Relaxed structures from a DFT study of W on Si's site in SiC (P63mc); 4H polytype, quasi-cubic (k) Si site

They can include metastable forms, forms that only their symmetry keeps from distorting, and reference structures, such as a clean host or a free molecule. Many lattices were held, and may come from another functional.

A supercell with the defect (36 C, 35 Si and 1 W atoms, charge +2), relaxed in r2SCAN:
72
Lattice="9.228 0 0 4.614 7.9917 0 0 0 10.0714" pbc="T T T"
Si 4.614 2.664 0.009
Si 7.685 2.716 0.019
Si 10.77 2.715 0.018
Si 6.194 5.298 0.018
Si 9.228 5.328 0.006
Si 12.261 5.298 0.019
Si 7.737 7.969 0.019
Si 10.719 7.97 0.018
C 0 0 1.913
C 3.08 0.001 1.89
C 6.148 0.001 1.89
C 1.541 2.666 1.89
C 4.614 2.664 1.887
C 7.687 2.667 1.89
C 3.075 5.324 1.89
C 6.153 5.324 1.89
C 9.228 5.328 1.889
Si 3.082 1.779 2.526
Si 6.146 1.779 2.526
Si 9.228 1.823 2.538
Si 4.614 4.433 2.526
Si 7.695 4.443 2.531
Si 10.761 4.443 2.531
Si 6.193 7.08 2.538
Si 9.228 7.098 2.531
Si 12.263 7.08 2.538
C 3.076 1.776 4.412
C 6.151 1.776 4.412
C 9.228 1.776 4.415
C 4.614 4.439 4.412
C 7.691 4.441 4.414
C 10.764 4.44 4.414
C 6.152 7.103 4.415
C 9.228 7.102 4.414
C 12.303 7.103 4.415
Si 0 0 5.024
Si 3.083 0.003 5.029
Si 6.145 0.003 5.029
Si 1.544 2.668 5.029
Si 4.614 2.664 5.034
Si 7.684 2.668 5.029
Si 3.075 5.32 5.029
Si 6.152 5.32 5.029
Si 9.228 5.328 5.038
C 0 0 6.937
C 4.614 2.664 6.924
C 7.69 2.67 6.919
C 10.766 2.67 6.919
C 6.158 5.325 6.919
C 9.228 5.328 6.923
C 12.298 5.325 6.919
C 7.695 7.988 6.919
C 10.76 7.988 6.919
Si 1.56 0.901 7.495
Si 4.614 0.891 7.544
Si 7.668 0.9 7.495
Si 6.149 3.55 7.545
Si 3.079 3.55 7.544
Si 9.228 3.556 7.545
Si 4.614 6.19 7.495
Si 7.694 6.213 7.545
Si 10.762 6.213 7.545
C 1.612 0.931 9.42
C 4.614 0.893 9.442
C 7.615 0.931 9.42
C 3.08 3.549 9.442
C 6.148 3.549 9.442
C 9.228 3.554 9.444
C 4.614 6.129 9.42
C 7.692 6.214 9.444
C 10.764 6.215 9.444
W 0 0 10.022

A supercell with the defect (128 C, 127 Si and 1 W atoms, charge +2), relaxed in r2SCAN:
256
Lattice="12.304 0 0 6.152 10.6556 0 0 0 20.1428" pbc="T T T"
Si 4.62 2.667 0.005
Si 7.683 2.667 0.005
Si 10.752 2.725 0.017
Si 13.854 2.726 0.017
Si 6.151 5.32 0.005
Si 9.232 5.33 0.006
Si 12.303 5.34 0.004
Si 15.375 5.33 0.006
Si 7.736 7.949 0.016
Si 10.776 7.984 0.005
Si 13.829 7.984 0.005
Si 16.869 7.951 0.017
Si 9.288 10.634 0.018
Si 12.304 10.649 0.006
Si 15.32 10.632 0.017
C 0.001 0.001 1.909
C 3.083 0 1.89
C 6.152 0 1.889
C 9.221 0 1.89
C 1.542 2.67 1.89
C 4.615 2.664 1.888
C 7.689 2.664 1.888
C 10.762 2.669 1.889
C 3.077 5.328 1.889
C 6.152 5.327 1.888
C 9.227 5.327 1.889
C 12.304 5.329 1.889
C 4.611 7.986 1.89
C 7.692 7.985 1.889
C 10.767 7.991 1.889
C 13.841 7.991 1.889
Si 3.086 1.782 2.53
Si 6.153 1.777 2.527
Si 9.22 1.781 2.53
Si 12.305 1.828 2.542
Si 4.615 4.44 2.527
Si 7.69 4.44 2.528
Si 10.765 4.453 2.533
Si 13.844 4.454 2.533
Si 6.153 7.094 2.53
Si 9.239 7.097 2.533
Si 12.305 7.104 2.529
Si 15.371 7.097 2.533
Si 7.736 9.742 2.542
Si 16.875 9.743 2.542
Si 10.779 9.763 2.533
Si 13.831 9.763 2.533
C 3.078 1.778 4.413
C 6.154 1.777 4.414
C 9.23 1.778 4.413
C 12.306 1.778 4.414
C 4.616 4.442 4.414
C 7.692 4.442 4.414
C 10.768 4.442 4.416
C 13.844 4.442 4.416
C 6.154 7.105 4.413
C 9.231 7.105 4.416
C 12.306 7.105 4.416
C 15.381 7.105 4.416
C 7.692 9.769 4.414
C 10.769 9.769 4.416
C 13.843 9.769 4.416
C 16.919 9.769 4.414
Si 0.001 0.001 5.045
Si 3.083 0.004 5.047
Si 6.153 0.003 5.046
Si 9.223 0.004 5.047
Si 1.545 2.668 5.046
Si 4.617 2.666 5.044
Si 7.688 2.666 5.044
Si 10.761 2.668 5.046
Si 3.079 5.328 5.046
Si 6.153 5.326 5.044
Si 9.227 5.328 5.046
Si 12.305 5.33 5.047
Si 4.615 7.985 5.047
Si 7.691 7.985 5.047
Si 10.768 7.992 5.047
Si 13.842 7.992 5.047
C 0 0 6.922
C 3.076 0 6.925
C 6.152 0 6.926
C 9.229 0 6.925
C 1.538 2.664 6.925
C 4.614 2.664 6.925
C 7.69 2.664 6.925
C 10.767 2.664 6.925
C 3.076 5.328 6.926
C 6.152 5.328 6.925
C 9.228 5.328 6.926
C 12.304 5.328 6.926
C 4.614 7.992 6.925
C 7.69 7.992 6.925
C 10.766 7.992 6.926
C 13.842 7.992 6.927
Si 1.538 0.888 7.558
Si 4.614 0.888 7.559
Si 7.689 0.888 7.559
Si 10.765 0.888 7.558
Si 3.076 3.551 7.559
Si 6.151 3.551 7.558
Si 9.226 3.552 7.559
Si 12.303 3.552 7.559
Si 4.614 6.214 7.559
Si 7.689 6.214 7.559
Si 10.765 6.215 7.559
Si 13.841 6.215 7.559
Si 6.151 8.878 7.558
Si 9.228 8.878 7.559
Si 12.303 8.879 7.559
Si 15.379 8.879 7.559
C 1.536 0.886 9.448
C 4.612 0.886 9.449
C 7.688 0.886 9.449
C 10.764 0.886 9.448
C 3.074 3.55 9.449
C 9.226 3.55 9.449
C 12.302 3.55 9.449
C 6.15 3.55 9.449
C 4.612 6.214 9.449
C 7.688 6.214 9.449
C 10.764 6.214 9.449
C 13.84 6.214 9.449
C 6.15 8.878 9.448
C 9.226 8.878 9.449
C 12.302 8.878 9.449
C 15.378 8.878 9.449
Si -0.001 -0.001 10.07
Si 6.151 -0.001 10.07
Si 1.537 2.663 10.07
Si 4.613 2.663 10.07
Si 7.689 2.663 10.071
Si 10.765 2.663 10.07
Si 3.075 5.327 10.07
Si 6.151 5.327 10.071
Si 9.227 5.327 10.07
Si 12.303 5.327 10.07
Si 4.613 7.991 10.07
Si 7.689 7.991 10.07
Si 10.765 7.991 10.07
Si 13.841 7.991 10.07
Si 9.227 10.654 10.07
Si 15.379 10.654 10.07
C 0 0 11.959
C 3.076 0 11.959
C 6.152 0 11.959
C 9.228 0 11.959
C 1.538 2.664 11.959
C 4.614 2.664 11.959
C 7.69 2.664 11.959
C 10.766 2.664 11.959
C 3.076 5.327 11.959
C 6.152 5.327 11.959
C 9.228 5.327 11.959
C 12.304 5.328 11.959
C 4.614 7.992 11.959
C 7.69 7.991 11.959
C 10.766 7.991 11.959
C 13.842 7.991 11.959
Si 3.078 1.777 12.583
Si 6.153 1.777 12.585
Si 9.228 1.777 12.583
Si 12.305 1.777 12.582
Si 4.615 4.44 12.585
Si 7.691 4.44 12.585
Si 10.767 4.441 12.583
Si 13.843 4.442 12.583
Si 6.153 7.103 12.583
Si 9.23 7.104 12.583
Si 12.305 7.104 12.584
Si 15.38 7.104 12.583
Si 7.691 9.768 12.582
Si 10.768 9.768 12.583
Si 13.842 9.768 12.583
Si 16.919 9.768 12.582
C 3.079 1.778 14.482
C 6.154 1.777 14.482
C 9.229 1.778 14.482
C 12.306 1.778 14.484
C 4.616 4.442 14.482
C 7.692 4.442 14.483
C 10.768 4.443 14.481
C 13.844 4.444 14.481
C 6.154 7.105 14.482
C 9.232 7.105 14.481
C 12.306 7.105 14.482
C 15.38 7.105 14.481
C 7.693 9.769 14.484
C 10.77 9.768 14.481
C 13.843 9.768 14.481
C 16.92 9.769 14.484
Si 0.001 0.001 15.085
Si 3.083 0 15.088
Si 6.153 0.001 15.097
Si 9.224 0.001 15.089
Si 1.542 2.67 15.089
Si 4.617 2.666 15.098
Si 7.689 2.666 15.098
Si 10.765 2.669 15.089
Si 3.078 5.329 15.097
Si 6.153 5.327 15.098
Si 9.228 5.328 15.098
Si 12.305 5.33 15.098
Si 4.612 7.988 15.089
Si 7.693 7.988 15.089
Si 10.769 7.992 15.098
Si 13.841 7.992 15.098
C 0.001 0.001 17.013
C 4.615 2.664 16.994
C 7.69 2.664 16.994
C 10.765 2.671 16.991
C 13.844 2.673 16.989
C 6.152 5.327 16.994
C 9.229 5.329 16.992
C 12.304 5.329 16.992
C 15.379 5.329 16.991
C 7.696 7.987 16.991
C 10.767 7.991 16.992
C 13.841 7.991 16.992
C 16.912 7.987 16.99
C 9.237 10.652 16.989
C 12.305 10.654 16.991
C 15.373 10.652 16.989
Si 1.564 0.902 17.564
Si 4.622 0.89 17.616
Si 7.682 0.89 17.616
Si 10.741 0.9 17.565
Si 3.082 3.557 17.616
Si 6.151 3.551 17.62
Si 9.221 3.557 17.616
Si 12.303 3.559 17.614
Si 4.612 6.207 17.616
Si 7.691 6.207 17.617
Si 10.766 6.215 17.619
Si 13.841 6.215 17.619
Si 6.151 8.852 17.565
Si 9.234 8.875 17.614
Si 12.303 8.879 17.619
Si 15.372 8.875 17.614
C 1.621 0.934 19.493
C 4.625 0.891 19.515
C 7.677 0.891 19.515
C 10.684 0.924 19.494
C 3.084 3.559 19.515
C 6.151 3.551 19.517
C 9.218 3.557 19.516
C 12.302 3.554 19.516
C 4.611 6.203 19.515
C 7.69 6.204 19.516
C 10.764 6.214 19.518
C 13.84 6.213 19.518
C 6.145 8.792 19.495
C 9.23 8.875 19.516
C 12.302 8.878 19.518
C 15.372 8.874 19.515
W 0.003 0.003 20.089

A supercell with the defect (36 C, 35 Si and 1 W atoms, charge +2), relaxed in HSE06 with r2SCAN's correction to the forces for the k-mesh:
72
Lattice="9.2062 0 0 4.6031 7.9728 0 0 0 10.0483" pbc="T T T"
Si 4.6 2.655 0.01
Si 7.664 2.708 0.02
Si 10.742 2.708 0.02
Si 6.177 5.283 0.019
Si 9.203 5.313 0.006
Si 12.228 5.283 0.02
Si 7.717 7.948 0.02
Si 10.69 7.948 0.02
C 3.073 0 1.887
C 6.134 0 1.887
C 1.538 2.659 1.887
C 4.603 2.657 1.884
C 7.669 2.66 1.887
C 3.068 5.31 1.887
C 6.138 5.311 1.887
C 9.206 5.314 1.885
C 4.603 7.972 1.906
Si 3.078 1.777 2.522
Si 6.134 1.777 2.522
Si 9.209 1.821 2.533
Si 4.606 4.424 2.522
Si 7.68 4.434 2.527
Si 10.738 4.434 2.527
Si 6.182 7.065 2.533
Si 9.209 7.083 2.527
Si 12.236 7.065 2.533
C 3.076 1.778 4.403
C 6.143 1.778 4.403
C 9.213 1.778 4.406
C 4.61 4.435 4.403
C 7.68 4.436 4.405
C 10.745 4.436 4.405
C 6.144 7.092 4.406
C 9.213 7.091 4.405
C 12.281 7.093 4.406
Si 0.003 0.003 5.013
Si 3.078 0.006 5.018
Si 6.134 0.006 5.018
Si 1.543 2.665 5.018
Si 4.606 2.661 5.023
Si 7.669 2.665 5.018
Si 3.071 5.311 5.018
Si 6.141 5.311 5.018
Si 9.209 5.318 5.027
C 0.001 0 6.921
C 4.604 2.657 6.909
C 7.673 2.664 6.904
C 10.741 2.664 6.905
C 6.144 5.312 6.905
C 9.207 5.315 6.908
C 12.27 5.312 6.904
C 7.678 7.969 6.904
C 10.736 7.969 6.905
Si 1.554 0.896 7.477
Si 4.601 0.887 7.528
Si 7.649 0.896 7.478
Si 3.07 3.54 7.528
Si 6.133 3.539 7.528
Si 9.204 3.546 7.529
Si 4.601 6.174 7.478
Si 7.674 6.196 7.529
Si 10.735 6.196 7.53
C 1.6 0.922 9.401
C 4.597 0.886 9.421
C 7.594 0.921 9.401
C 3.067 3.536 9.421
C 6.127 3.536 9.421
C 9.2 3.54 9.423
C 4.597 6.113 9.401
C 7.668 6.194 9.423
C 10.732 6.195 9.423
W 13.807 7.971 9.998

A supercell with the defect (36 C, 35 Si and 1 W atoms, charge +2), relaxed in PBEsol with r2SCAN's correction to the forces for the k-mesh:
72
Lattice="9.2371 0 0 4.6185 7.9995 0 0 0 10.0796" pbc="T T T"
Si 4.615 2.664 0.01
Si 7.691 2.716 0.021
Si 10.777 2.715 0.02
Si 6.197 5.302 0.02
Si 9.234 5.331 0.007
Si 12.269 5.301 0.02
Si 7.741 7.974 0.02
Si 10.727 7.975 0.02
C 0 0 1.911
C 3.084 0.001 1.894
C 6.155 0.001 1.893
C 1.543 2.668 1.894
C 4.619 2.666 1.89
C 7.694 2.669 1.894
C 3.079 5.327 1.894
C 6.159 5.328 1.894
C 9.237 5.332 1.892
Si 3.088 1.783 2.53
Si 6.155 1.783 2.53
Si 9.24 1.826 2.539
Si 4.621 4.439 2.529
Si 7.705 4.449 2.534
Si 10.774 4.449 2.534
Si 6.201 7.089 2.539
Si 9.24 7.106 2.534
Si 12.279 7.089 2.539
C 3.086 1.784 4.417
C 6.164 1.784 4.417
C 9.244 1.784 4.42
C 4.625 4.45 4.417
C 7.706 4.452 4.42
C 10.781 4.451 4.419
C 6.165 7.117 4.42
C 9.244 7.115 4.419
C 12.323 7.117 4.42
Si 0.003 0.004 5.031
Si 3.089 0.007 5.034
Si 6.155 0.007 5.034
Si 1.549 2.674 5.034
Si 4.622 2.67 5.039
Si 7.695 2.674 5.034
Si 3.082 5.33 5.034
Si 6.161 5.33 5.034
Si 9.24 5.337 5.043
C 0.001 0 6.945
C 4.619 2.666 6.931
C 7.699 2.673 6.926
C 10.777 2.673 6.926
C 6.165 5.33 6.926
C 9.238 5.333 6.929
C 12.311 5.33 6.926
C 7.704 7.995 6.926
C 10.772 7.995 6.926
Si 1.56 0.899 7.503
Si 7.674 0.899 7.503
Si 4.617 6.195 7.503
Si 4.617 0.89 7.552
Si 3.08 3.551 7.552
Si 6.153 3.551 7.552
Si 9.236 3.558 7.553
Si 7.7 6.217 7.553
Si 10.77 6.217 7.553
C 1.61 0.928 9.429
C 7.614 0.927 9.43
C 4.612 6.127 9.429
C 4.612 0.889 9.45
C 3.077 3.547 9.45
C 6.147 3.547 9.45
C 9.231 3.553 9.451
C 7.693 6.215 9.452
C 10.768 6.216 9.451
W 13.853 7.997 10.025
